Relaxed surfaces of Li5B6C6 (P-31m)

Miller indices refer to the conventional cell with roughly a = 4.7 Å, c = 7.1 Å. A slab's termination, or an adsorbate's site, needn't be the most stable one. Unless it was free, the lattice is the bulk crystal's, which may come from another functional.

A (0001) slab (12 B, 12 C and 10 Li atoms), relaxed in RPBE:
34
Lattice="4.754 0 0 -2.377 4.1171 0 0 0 28.5805" pbc="T T F"
Li 2.377 1.372 7.412
C 1.589 0.009 8.881
B 0.776 1.372 8.862
C 3.952 1.372 8.881
C 1.59 2.736 8.881
B -1.576 2.759 8.862
B 0.8 4.103 8.862
Li 0 0 10.645
Li 2.377 1.372 10.651
Li 0 2.745 10.654
C 3.162 0 12.447
C 0.796 1.379 12.447
C -1.581 2.738 12.447
B 1.578 0 12.463
B -0.789 1.366 12.463
B 1.588 2.751 12.463
Li 2.377 1.372 14.291
Li 0 2.745 14.29
C 1.592 0 16.134
B 3.176 0 16.118
C -0.796 1.379 16.134
B 0.789 1.366 16.118
C 1.581 2.738 16.134
B -1.588 2.751 16.118
Li 0 0 17.935
Li 2.377 1.372 17.926
Li 0 2.745 17.93
B 1.576 0.014 19.719
C 0.787 1.381 19.7
B 3.953 1.358 19.719
C -1.575 2.745 19.7
B 1.601 2.745 19.719
C 0.788 4.108 19.7
Li 0 2.745 21.169

A (0001) slab with H added as an adsorbate (36 B, 36 C, 1 H and 30 Li atoms), relaxed in RPBE with the first 54 atoms held:
103
Lattice="0 8.2341 0 -7.1309 4.1171 0 0 0 28.5805" pbc="T T F"
Li -2.377 1.372 6.162
Li -4.754 5.489 6.162
Li 0 5.489 6.162
C -0.802 1.372 7.631
C -3.164 2.736 7.631
B -1.576 2.759 7.612
C -5.542 4.126 7.631
B -3.953 4.103 7.612
C -0.788 4.126 7.631
B -6.355 5.489 7.612
C -3.179 5.489 7.631
B -1.601 5.489 7.612
C -5.541 6.854 7.631
B -3.953 6.876 7.612
C -0.787 6.854 7.631
B -6.33 8.22 7.612
C -3.165 8.243 7.631
B -1.576 8.22 7.612
C -5.556 9.606 7.631
B -3.978 9.607 7.612
B -6.33 10.993 7.612
Li 0 0 9.395
Li -2.377 1.372 9.401
Li -4.754 2.745 9.404
Li 0 2.745 9.404
Li -2.377 4.117 9.395
Li -4.754 5.489 9.401
Li 0 5.489 9.401
Li -2.377 6.862 9.404
Li -4.754 8.234 9.395
B -0.789 1.366 11.213
C -1.581 2.738 11.197
B -3.166 2.751 11.213
B -5.553 4.117 11.213
C -3.969 4.117 11.197
B -0.799 4.117 11.213
C -6.335 5.496 11.197
B -3.166 5.483 11.213
C -1.581 5.496 11.197
B -5.543 6.868 11.213
C -3.958 6.855 11.197
B -0.789 6.868 11.213
C -6.346 8.234 11.197
B -3.176 8.234 11.213
C -1.592 8.234 11.197
B -5.543 9.6 11.213
C -3.958 9.613 11.197
C -6.335 10.972 11.197
Li -2.377 1.372 13.041
Li -4.754 2.745 13.04
Li 0 2.745 13.04
Li -4.754 5.489 13.041
Li 0 5.489 13.041
Li -2.377 6.862 13.04
C -0.799 1.38 14.875
C -3.175 2.737 14.905
B -1.589 2.749 14.867
C -5.543 4.118 14.907
B -3.958 4.118 14.897
C -0.787 4.117 14.888
B -6.347 5.484 14.868
C -3.175 5.497 14.895
B -1.59 5.485 14.858
C -5.552 6.855 14.887
B -3.966 6.87 14.858
C -0.799 6.855 14.865
B -6.334 8.234 14.865
C -3.162 8.235 14.865
B -1.579 8.235 14.851
C -5.552 9.614 14.884
B -3.966 9.598 14.861
B -6.348 10.985 14.862
Li -2.325 4.121 16.632
Li -4.781 5.54 16.625
Li -0.01 5.488 16.647
Li -2.374 6.871 16.644
Li -4.789 10.924 16.606
Li -2.377 1.378 16.664
Li -0.003 2.745 16.672
Li -7.127 4.123 16.676
Li -4.754 8.227 16.657
C -1.591 5.506 18.414
C -3.948 6.867 18.414
B -0.78 6.869 18.414
C -6.345 8.226 18.443
C -1.588 8.232 18.412
B -3.173 8.251 18.413
B -5.561 9.585 18.434
C -3.966 9.617 18.417
C -6.331 10.983 18.418
B -0.805 1.355 18.461
B -3.139 2.707 18.542
C -1.58 2.746 18.465
B -5.598 4.127 18.542
B -0.804 4.133 18.468
C -6.344 5.496 18.467
B -3.153 5.522 18.464
B -5.53 6.862 18.469
C -3.967 4.112 18.754
H -3.805 4.386 19.841
Li -0.002 2.747 19.906
Li -2.339 6.932 19.884
Li -4.833 10.847 19.951

A (0001) slab with CH3 added as an adsorbate (36 B, 37 C, 3 H and 30 Li atoms), relaxed in RPBE with the first 54 atoms held:
106
Lattice="0 8.2341 0 -7.1309 4.1171 0 0 0 28.5805" pbc="T T F"
Li -2.377 1.372 6.162
Li -4.754 5.489 6.162
Li 0 5.489 6.162
C -0.802 1.372 7.631
C -3.164 2.736 7.631
B -1.576 2.759 7.612
C -5.542 4.126 7.631
B -3.953 4.103 7.612
C -0.788 4.126 7.631
B -6.355 5.489 7.612
C -3.179 5.489 7.631
B -1.601 5.489 7.612
C -5.541 6.854 7.631
B -3.953 6.876 7.612
C -0.787 6.854 7.631
B -6.33 8.22 7.612
C -3.165 8.243 7.631
B -1.576 8.22 7.612
C -5.556 9.606 7.631
B -3.978 9.607 7.612
B -6.33 10.993 7.612
Li 0 0 9.395
Li -2.377 1.372 9.401
Li -4.754 2.745 9.404
Li 0 2.745 9.404
Li -2.377 4.117 9.395
Li -4.754 5.489 9.401
Li 0 5.489 9.401
Li -2.377 6.862 9.404
Li -4.754 8.234 9.395
B -0.789 1.366 11.213
C -1.581 2.738 11.197
B -3.166 2.751 11.213
B -5.553 4.117 11.213
C -3.969 4.117 11.197
B -0.799 4.117 11.213
C -6.335 5.496 11.197
B -3.166 5.483 11.213
C -1.581 5.496 11.197
B -5.543 6.868 11.213
C -3.958 6.855 11.197
B -0.789 6.868 11.213
C -6.346 8.234 11.197
B -3.176 8.234 11.213
C -1.592 8.234 11.197
B -5.543 9.6 11.213
C -3.958 9.613 11.197
C -6.335 10.972 11.197
Li -2.377 1.372 13.041
Li -4.754 2.745 13.04
Li 0 2.745 13.04
Li -4.754 5.489 13.041
Li 0 5.489 13.041
Li -2.377 6.862 13.04
C -0.799 1.38 14.879
C -3.174 2.738 14.909
B -1.589 2.749 14.869
C -5.544 4.119 14.911
B -3.958 4.119 14.901
C -0.787 4.118 14.889
B -6.349 5.485 14.87
C -3.175 5.499 14.89
B -1.59 5.487 14.855
C -5.552 6.856 14.887
B -3.966 6.871 14.855
C -0.799 6.856 14.865
B -6.335 8.235 14.866
C -3.162 8.236 14.865
B -1.58 8.235 14.855
C -5.552 9.614 14.887
B -3.965 9.599 14.864
B -6.349 10.986 14.865
Li -2.312 4.121 16.612
Li -0.014 5.489 16.642
Li -4.787 5.552 16.606
Li -2.381 6.86 16.649
Li -4.792 10.92 16.602
Li -2.382 1.39 16.679
Li -0.005 2.742 16.673
Li -7.115 4.126 16.694
Li -4.753 8.225 16.651
C -1.6 5.501 18.399
C -3.95 6.859 18.399
B -0.784 6.868 18.406
C -6.349 8.223 18.43
B -3.174 8.248 18.405
C -1.591 8.23 18.415
B -5.565 9.581 18.423
C -3.969 9.621 18.422
C -6.328 10.984 18.423
B -0.808 1.353 18.47
C -1.586 2.748 18.484
B -0.806 4.13 18.466
C -6.342 5.493 18.486
B -3.164 5.506 18.492
B -5.534 6.86 18.468
B -3.147 2.714 18.611
B -5.59 4.125 18.612
C -3.96 4.126 18.989
Li 0 2.753 19.924
Li -2.339 6.934 19.902
Li -4.878 10.772 19.986
C -3.799 4.403 20.55
H -2.732 4.438 20.835
H -4.289 5.352 20.835
H -4.241 3.658 21.274

A (0001) slab (36 B, 36 C and 30 Li atoms), relaxed in RPBE with the first 54 atoms held:
102
Lattice="0 8.2341 0 -7.1309 4.1171 0 0 0 28.5805" pbc="T T F"
Li -2.377 1.372 6.162
Li -4.754 5.489 6.162
Li 0 5.489 6.162
C -0.802 1.372 7.631
C -3.164 2.736 7.631
B -1.576 2.759 7.612
C -5.542 4.126 7.631
B -3.953 4.103 7.612
C -0.788 4.126 7.631
B -6.355 5.489 7.612
C -3.179 5.489 7.631
B -1.601 5.489 7.612
C -5.541 6.854 7.631
B -3.953 6.876 7.612
C -0.787 6.854 7.631
B -6.33 8.22 7.612
C -3.165 8.243 7.631
B -1.576 8.22 7.612
C -5.556 9.606 7.631
B -3.978 9.607 7.612
B -6.33 10.993 7.612
Li 0 0 9.395
Li -2.377 1.372 9.401
Li -4.754 2.745 9.404
Li 0 2.745 9.404
Li -2.377 4.117 9.395
Li -4.754 5.489 9.401
Li 0 5.489 9.401
Li -2.377 6.862 9.404
Li -4.754 8.234 9.395
B -0.789 1.366 11.213
C -1.581 2.738 11.197
B -3.166 2.751 11.213
B -5.553 4.117 11.213
C -3.969 4.117 11.197
B -0.799 4.117 11.213
C -6.335 5.496 11.197
B -3.166 5.483 11.213
C -1.581 5.496 11.197
B -5.543 6.868 11.213
C -3.958 6.855 11.197
B -0.789 6.868 11.213
C -6.346 8.234 11.197
B -3.176 8.234 11.213
C -1.592 8.234 11.197
B -5.543 9.6 11.213
C -3.958 9.613 11.197
C -6.335 10.972 11.197
Li -2.377 1.372 13.041
Li -4.754 2.745 13.04
Li 0 2.745 13.04
Li -4.754 5.489 13.041
Li 0 5.489 13.041
Li -2.377 6.862 13.04
C -0.796 1.378 14.887
C -3.173 2.738 14.887
B -1.588 2.75 14.871
C -5.539 4.117 14.887
B -3.955 4.116 14.871
C -0.785 4.117 14.887
B -6.342 5.483 14.871
C -3.173 5.496 14.887
B -1.588 5.483 14.871
C -5.55 6.855 14.887
B -3.965 6.867 14.871
C -0.796 6.855 14.887
B -6.332 8.233 14.871
C -3.162 8.234 14.887
B -1.578 8.233 14.871
C -5.55 9.612 14.888
B -3.965 9.6 14.871
B -6.342 10.984 14.871
Li -2.377 1.372 16.678
Li -4.754 2.745 16.682
Li 0 2.744 16.682
Li -2.377 4.116 16.689
Li -4.754 5.489 16.679
Li 0 5.489 16.679
Li -2.377 6.861 16.682
Li -4.754 8.234 16.689
Li 0 8.233 16.688
B -0.801 1.357 18.475
B -3.153 2.744 18.475
C -1.575 2.744 18.456
B -5.554 4.13 18.474
C -3.966 4.108 18.454
B -0.801 4.13 18.475
C -6.344 5.497 18.456
B -3.178 5.474 18.474
C -1.59 5.497 18.456
B -5.53 6.86 18.475
C -3.952 6.862 18.456
B -0.776 6.861 18.475
C -6.343 8.225 18.457
B -3.178 8.247 18.475
C -1.589 8.225 18.456
B -5.555 9.591 18.475
C -3.967 9.614 18.456
C -6.329 10.979 18.456
Li -4.754 2.744 19.924
Li 0 2.744 19.925
Li -2.377 6.86 19.925
